Relaxed structures from a DFT study of NH adsorbed on bare C54-TiSi2(001)

They can include metastable forms and reference structures, such as a clean host or a free molecule. Learned potentials proposed many of the starting structures, and made any amorphous part.

A slab (1 H, 1 N, 64 Si and 32 Ti atoms), relaxed in r2SCAN+rVV10 with the first 48 atoms held:
98
Lattice="12.5473 0 0 -1.763 12.492 0 0 0 23" pbc="T T F"
Si 4.962 0.254 5
Ti 2.242 0.781 5
Si 12.07 1.307 5
Si 9.447 1.816 5
Ti 6.727 2.342 5
Si 4.008 2.869 5
Si 1.384 3.377 5
Ti 11.212 3.904 5
Si 8.493 4.43 5
Si 5.869 4.939 5
Ti 3.15 5.465 5
Si 0.43 5.992 5
Si 10.354 6.5 5
Ti 7.635 7.027 5
Si 4.915 7.553 5
Si 2.292 8.062 5
Ti -0.428 8.588 5
Si 9.4 9.115 5
Si 6.776 9.623 5
Ti 4.057 10.15 5
Si 1.337 10.676 5
Si -1.286 11.184 5
Ti 8.542 11.711 5
Si 5.822 12.238 5
Ti 0 0 7.127
Si 9.828 0.527 7.127
Si 7.204 1.035 7.127
Ti 4.485 1.562 7.127
Si 1.765 2.088 7.127
Si 11.689 2.596 7.127
Ti 8.97 3.123 7.127
Si 6.25 3.65 7.127
Si 3.627 4.158 7.127
Ti 0.907 4.684 7.127
Si 10.735 5.211 7.127
Si 8.112 5.719 7.127
Ti 5.392 6.246 7.127
Si 2.673 6.773 7.127
Si 0.049 7.281 7.127
Ti 9.877 7.808 7.127
Si 7.157 8.334 7.127
Si 4.534 8.842 7.127
Ti 1.815 9.369 7.127
Si -0.905 9.896 7.127
Si 9.019 10.404 7.127
Ti 6.299 10.931 7.127
Si 3.58 11.457 7.127
Si 0.956 11.965 7.127
Si 0.919 1.069 9.25
Ti 2.696 3.123 9.247
Ti 6.255 0.003 9.252
Si 3.533 0.568 9.293
Ti 10.755 1.555 9.308
Si 8.064 2.09 9.268
Si 5.416 2.555 9.303
Si -0.024 3.691 9.302
Si 9.875 4.157 9.268
Ti 7.184 4.691 9.308
Si 4.473 5.177 9.25
Si 1.859 5.678 9.293
Ti -0.863 6.244 9.252
Si 8.953 6.768 9.257
Si 6.312 7.27 9.281
Ti 3.613 7.815 9.349
Si 0.91 8.299 9.26
Si 10.814 8.787 9.284
Ti 8.088 9.369 9.332
Si 5.362 9.952 9.284
Si 2.719 10.439 9.26
Ti 0.015 10.924 9.349
Si 9.864 11.469 9.281
Si 7.223 11.97 9.257
Si 10.512 3.042 11.344
Si 7.427 3.205 11.344
Si 11.294 0.126 11.44
Ti 8.596 0.837 11.38
Si 3.175 1.912 11.438
Ti 0.443 2.373 11.413
Ti 4.949 3.872 11.414
Si 2.216 4.334 11.437
Ti 9.344 5.41 11.38
Si 6.646 6.12 11.44
Si 4.115 6.299 11.374
Ti 1.391 6.972 11.402
Si 8.644 7.917 11.39
Ti 5.816 8.63 11.358
Si 3.086 9.322 11.389
Si 0.542 9.416 11.389
Ti 10.36 10.109 11.358
Si 7.533 10.822 11.39
Ti 2.239 11.766 11.402
Si -0.486 12.439 11.374
Si 5.902 1.158 11.515
Si -0.509 5.088 11.515
Si 11.179 7.448 11.46
Si 4.997 11.29 11.461
N 8.969 3.123 12.317
H 8.969 3.123 13.333

A slab (1 H, 1 N, 64 Si and 32 Ti atoms), relaxed in rev-vdW-DF2 with the first 48 atoms held:
98
Lattice="12.6175 0 0 -1.7729 12.5619 0 0 0 23.1288" pbc="T T F"
Si 4.99 0.255 5.028
Ti 2.255 0.785 5.028
Si 12.138 1.314 5.028
Si 9.5 1.826 5.028
Ti 6.765 2.355 5.028
Si 4.03 2.885 5.028
Si 1.392 3.396 5.028
Ti 11.275 3.926 5.028
Si 8.541 4.455 5.028
Si 5.902 4.967 5.028
Ti 3.168 5.496 5.028
Si 0.432 6.026 5.028
Si 10.412 6.536 5.028
Ti 7.678 7.066 5.028
Si 4.942 7.595 5.028
Si 2.305 8.107 5.028
Ti -0.43 8.636 5.028
Si 9.453 9.166 5.028
Si 6.814 9.677 5.028
Ti 4.08 10.207 5.028
Si 1.344 10.736 5.028
Si -1.293 11.247 5.028
Ti 8.59 11.777 5.028
Si 5.855 12.306 5.028
Ti 0 0 7.167
Si 9.883 0.53 7.167
Si 7.244 1.041 7.167
Ti 4.51 1.571 7.167
Si 1.775 2.1 7.167
Si 11.755 2.611 7.167
Ti 9.02 3.141 7.167
Si 6.285 3.67 7.167
Si 3.647 4.181 7.167
Ti 0.912 4.71 7.167
Si 10.795 5.24 7.167
Si 8.157 5.751 7.167
Ti 5.422 6.281 7.167
Si 2.688 6.811 7.167
Si 0.049 7.322 7.167
Ti 9.932 7.852 7.167
Si 7.197 8.381 7.167
Si 4.559 8.892 7.167
Ti 1.825 9.421 7.167
Si -0.91 9.951 7.167
Si 9.069 10.462 7.167
Ti 6.334 10.992 7.167
Si 3.6 11.521 7.167
Si 0.961 12.032 7.167
Si 3.57 0.534 9.319
Si 0.917 1.043 9.318
Si 8.123 2.065 9.307
Si 5.456 2.557 9.338
Si -0.026 3.722 9.335
Si 9.918 4.209 9.316
Si 4.49 5.249 9.33
Si 1.838 5.751 9.317
Ti 11.721 6.285 9.299
Si 8.986 6.857 9.342
Si 6.342 7.349 9.306
Si 0.87 8.38 9.331
Ti 8.147 9.42 9.303
Si 5.406 9.99 9.326
Si 2.747 10.469 9.31
Si 9.945 11.483 9.311
Si 7.308 11.985 9.343
Ti 4.529 12.556 9.312
Ti 10.833 1.574 9.388
Ti 2.716 3.14 9.358
Ti 7.202 4.71 9.4
Ti 3.632 7.84 9.353
Si 10.873 8.852 9.35
Ti 0.02 10.996 9.364
Si 11.354 0.066 11.441
Ti 0.413 2.392 11.426
Si 7.74 3.19 11.442
Ti 5.014 3.896 11.415
Si 2.16 4.535 11.443
Ti 5.757 8.68 11.415
Si 2.909 9.15 11.393
Ti 2.311 11.766 11.426
Ti 8.676 0.764 11.455
Si 5.886 1.268 11.545
Si 3.266 1.736 11.465
Si 10.314 3.078 11.459
Si -0.487 5.051 11.526
Ti 9.399 5.534 11.452
Si 6.687 6.243 11.465
Si 4.116 6.395 11.502
Ti 1.369 7.048 11.463
Si 11.293 7.458 11.537
Si 8.525 8.185 11.522
Si 0.46 9.582 11.509
Ti 10.419 10.165 11.47
Si 5.196 11.421 11.46
Si -0.448 12.466 11.465
Si 7.663 10.592 11.562
N 4.074 10.239 12.319
H 4.06 10.229 13.345

A slab (1 H, 1 N, 64 Si and 32 Ti atoms), relaxed in vdW-DF2 with the first 48 atoms held:
98
Lattice="12.8861 0 0 -1.8106 12.8293 0 0 0 23.621" pbc="T T F"
Si 5.096 0.261 5.135
Ti 2.303 0.802 5.135
Si 12.396 1.342 5.135
Si 9.702 1.865 5.135
Ti 6.909 2.405 5.135
Si 4.116 2.946 5.135
Si 1.421 3.468 5.135
Ti 11.515 4.009 5.135
Si 8.722 4.55 5.135
Si 6.028 5.072 5.135
Ti 3.235 5.613 5.135
Si 0.442 6.154 5.135
Si 10.634 6.676 5.135
Ti 7.841 7.217 5.135
Si 5.048 7.757 5.135
Si 2.354 8.28 5.135
Ti -0.44 8.82 5.135
Si 9.654 9.361 5.135
Si 6.959 9.883 5.135
Ti 4.166 10.424 5.135
Si 1.373 10.964 5.135
Si -1.321 11.486 5.135
Ti 8.773 12.027 5.135
Si 5.979 12.568 5.135
Ti 0 0 7.319
Si 10.093 0.541 7.319
Si 7.399 1.063 7.319
Ti 4.606 1.604 7.319
Si 1.813 2.144 7.319
Si 12.005 2.666 7.319
Ti 9.212 3.207 7.319
Si 6.419 3.749 7.319
Si 3.725 4.27 7.319
Ti 0.931 4.811 7.319
Si 11.025 5.352 7.319
Si 8.331 5.873 7.319
Ti 5.538 6.415 7.319
Si 2.745 6.956 7.319
Si 0.05 7.478 7.319
Ti 10.144 8.019 7.319
Si 7.35 8.559 7.319
Si 4.656 9.081 7.319
Ti 1.864 9.622 7.319
Si -0.929 10.163 7.319
Si 9.262 10.685 7.319
Ti 6.469 11.226 7.319
Si 3.677 11.766 7.319
Si 0.982 12.288 7.319
Si 3.74 0.487 9.444
Si 0.852 1.151 9.437
Si 0.989 8.514 9.446
Ti 6.421 0.002 9.463
Si 8.28 2.176 9.485
Si -0.053 3.848 9.494
Si 10.176 4.208 9.514
Ti 7.363 4.811 9.525
Si 1.906 5.811 9.466
Si 9.321 6.941 9.497
Si 6.333 7.529 9.482
Si 10.955 9.123 9.478
Si 5.5 10.222 9.486
Si 2.737 10.654 9.544
Ti -0.02 11.249 9.535
Si 10.113 11.818 9.524
Si 7.5 12.255 9.507
Ti 11.076 1.587 9.585
Si 5.528 2.58 9.606
Ti 2.79 3.168 9.59
Si 4.635 5.369 9.588
Ti -0.909 6.45 9.575
Ti 3.681 8.014 9.563
Ti 8.29 9.59 9.594
Si 2.162 0.524 11.43
Si 7.753 7.078 11.36
Si -0.324 9.106 11.402
Ti 8.789 0.823 11.572
Ti 0.421 2.527 11.612
Si 7.779 3.305 11.634
Ti 9.793 5.564 11.621
Ti 1.48 7.194 11.588
Ti 5.801 8.935 11.625
Ti 10.351 10.358 11.639
Si 5.3 11.679 11.595
Ti 2.56 12.119 11.598
Si 10.328 3.004 11.713
Ti 5.028 3.916 11.682
Si 2.315 4.762 11.669
Si -0.192 5.043 11.731
Si 2.783 9.496 11.735
Si 12.435 0.079 11.765
Si 6.145 1.251 11.842
Si 4.474 6.533 11.764
Si 7.71 11.164 11.752
Si 2.913 2.623 12.529
Si 11.792 7.069 12.527
N 4.278 10.448 12.506
Si 8.273 9.073 12.665
H 4.292 10.492 13.527

A slab (1 H, 1 N, 64 Si and 32 Ti atoms), relaxed in optB88-vdW with the first 48 atoms held:
98
Lattice="12.6778 0 0 -1.7814 12.6219 0 0 0 23.2392" pbc="T T F"
Si 5.014 0.257 5.052
Ti 2.265 0.789 5.052
Si 12.195 1.321 5.052
Si 9.545 1.835 5.052
Ti 6.797 2.366 5.052
Si 4.05 2.899 5.052
Si 1.398 3.412 5.052
Ti 11.329 3.945 5.052
Si 8.581 4.476 5.052
Si 5.93 4.99 5.052
Ti 3.183 5.522 5.052
Si 0.434 6.054 5.052
Si 10.462 6.568 5.052
Ti 7.714 7.1 5.052
Si 4.966 7.632 5.052
Si 2.316 8.146 5.052
Ti -0.433 8.677 5.052
Si 9.498 9.21 5.052
Si 6.847 9.723 5.052
Ti 4.099 10.256 5.052
Si 1.351 10.787 5.052
Si -1.299 11.3 5.052
Ti 8.631 11.833 5.052
Si 5.883 12.365 5.052
Ti 0 0 7.201
Si 9.93 0.532 7.201
Si 7.279 1.046 7.201
Ti 4.532 1.578 7.201
Si 1.783 2.11 7.201
Si 11.811 2.623 7.201
Ti 9.063 3.156 7.201
Si 6.315 3.688 7.201
Si 3.665 4.201 7.201
Ti 0.916 4.733 7.201
Si 10.847 5.265 7.201
Si 8.196 5.779 7.201
Ti 5.448 6.311 7.201
Si 2.701 6.843 7.201
Si 0.049 7.357 7.201
Ti 9.98 7.889 7.201
Si 7.231 8.421 7.201
Si 4.581 8.934 7.201
Ti 1.834 9.466 7.201
Si -0.914 9.999 7.201
Si 9.113 10.512 7.201
Ti 6.364 11.045 7.201
Si 3.617 11.576 7.201
Si 0.966 12.089 7.201
Ti 6.323 0.001 9.342
Si 8.164 2.073 9.347
Ti 2.732 3.159 9.33
Si 6.361 7.383 9.342
Ti 8.188 9.467 9.338
Si 3.585 0.583 9.386
Si 0.91 1.056 9.351
Ti 10.876 1.579 9.448
Si 5.487 2.57 9.384
Si -0.028 3.737 9.357
Si 9.963 4.234 9.364
Ti 7.247 4.731 9.445
Si 4.53 5.256 9.367
Si 1.863 5.725 9.363
Ti 11.782 6.304 9.357
Si 9.038 6.901 9.39
Ti 3.641 7.875 9.42
Si 0.899 8.391 9.364
Si 10.922 8.892 9.382
Si 5.42 10.059 9.364
Si 2.74 10.547 9.355
Ti 0.028 11.048 9.421
Si 9.999 11.537 9.351
Si 7.345 12.032 9.374
Ti 5.743 8.728 11.438
Si 2.852 9.282 11.439
Si 11.474 0.04 11.499
Ti 8.748 0.756 11.478
Ti 0.377 2.399 11.456
Si 10.311 3.127 11.526
Si 7.756 3.155 11.499
Ti 5.06 3.905 11.468
Si 2.26 4.395 11.539
Ti 9.464 5.598 11.486
Si 6.753 6.32 11.509
Si 4.207 6.379 11.539
Ti 1.467 7.033 11.476
Ti 10.452 10.191 11.484
Si 5.209 11.5 11.508
Ti 2.28 11.874 11.467
Si -0.413 12.589 11.5
Si 5.873 1.238 11.604
Si 3.146 1.975 11.587
Si -0.399 4.992 11.568
Si 8.489 8.305 11.636
Si 0.358 9.444 11.555
Si 7.656 10.639 11.605
Si 11.496 7.283 11.758
N 4.115 10.288 12.355
H 4.1 10.284 13.379

A slab (1 H, 1 N, 64 Si and 32 Ti atoms), relaxed in RPBE with the first 48 atoms held:
98
Lattice="12.7079 0 0 -1.7856 12.6519 0 0 0 23.2944" pbc="T T F"
Si 5.026 0.257 5.064
Ti 2.271 0.791 5.064
Si 12.225 1.324 5.064
Si 9.568 1.839 5.064
Ti 6.813 2.372 5.064
Si 4.059 2.906 5.064
Si 1.402 3.42 5.064
Ti 11.355 3.954 5.064
Si 8.602 4.487 5.064
Si 5.944 5.002 5.064
Ti 3.19 5.535 5.064
Si 0.435 6.069 5.064
Si 10.486 6.583 5.064
Ti 7.733 7.117 5.064
Si 4.978 7.65 5.064
Si 2.321 8.165 5.064
Ti -0.433 8.698 5.064
Si 9.52 9.232 5.064
Si 6.863 9.746 5.064
Ti 4.109 10.28 5.064
Si 1.354 10.813 5.064
Si -1.302 11.327 5.064
Ti 8.651 11.861 5.064
Si 5.896 12.395 5.064
Ti 0 0 7.218
Si 9.954 0.534 7.218
Si 7.296 1.048 7.218
Ti 4.542 1.582 7.218
Si 1.788 2.115 7.218
Si 11.839 2.629 7.218
Ti 9.085 3.163 7.218
Si 6.33 3.697 7.218
Si 3.673 4.211 7.218
Ti 0.919 4.744 7.218
Si 10.872 5.278 7.218
Si 8.216 5.792 7.218
Ti 5.461 6.326 7.218
Si 2.707 6.86 7.218
Si 0.05 7.374 7.218
Ti 10.003 7.908 7.218
Si 7.249 8.441 7.218
Si 4.592 8.955 7.218
Ti 1.838 9.489 7.218
Si -0.917 10.023 7.218
Si 9.134 10.537 7.218
Ti 6.38 11.071 7.218
Si 3.626 11.604 7.218
Si 0.968 12.118 7.218
Si 3.59 0.539 9.383
Si 0.924 1.053 9.385
Si 8.179 2.078 9.373
Si 5.501 2.574 9.408
Ti 2.734 3.163 9.422
Si -0.032 3.751 9.405
Si 9.992 4.241 9.383
Si 4.52 5.283 9.397
Si 1.857 5.792 9.384
Ti 11.807 6.331 9.362
Si 9.048 6.906 9.413
Si 6.392 7.401 9.369
Ti 3.658 7.897 9.423
Si 0.876 8.439 9.397
Si 10.957 8.915 9.42
Ti 8.207 9.486 9.364
Si 5.439 10.059 9.395
Si 2.772 10.547 9.376
Ti 0.02 11.076 9.429
Si 10.012 11.563 9.376
Si 7.363 12.067 9.416
Ti 4.563 12.644 9.378
Ti 10.908 1.584 9.456
Ti 7.255 4.742 9.465
Si 11.44 0.056 11.515
Ti 8.735 0.767 11.541
Si 3.292 1.746 11.537
Ti 0.417 2.411 11.509
Si 10.388 3.113 11.535
Si 7.798 3.204 11.516
Ti 5.046 3.92 11.497
Si 2.164 4.57 11.52
Ti 9.471 5.577 11.539
Si 6.733 6.292 11.535
Ti 1.383 7.099 11.547
Ti 5.81 8.736 11.497
Si 2.922 9.232 11.474
Si 5.242 11.491 11.541
Ti 2.321 11.858 11.506
Si -0.454 12.564 11.541
Si 5.924 1.282 11.618
Si -0.488 5.091 11.606
Si 4.147 6.429 11.575
Si 11.373 7.513 11.613
Si 8.591 8.244 11.597
Si 0.456 9.634 11.582
Ti 10.494 10.236 11.557
Si 7.722 10.663 11.637
N 4.098 10.32 12.42
H 4.084 10.312 13.443

The free adsorbate (1 H and 1 N atoms, net moment 2 μB), relaxed in optB88-vdW:
2
pbc="F F F"
N 0.524 -0.02 0.006
H -0.524 0.02 -0.006
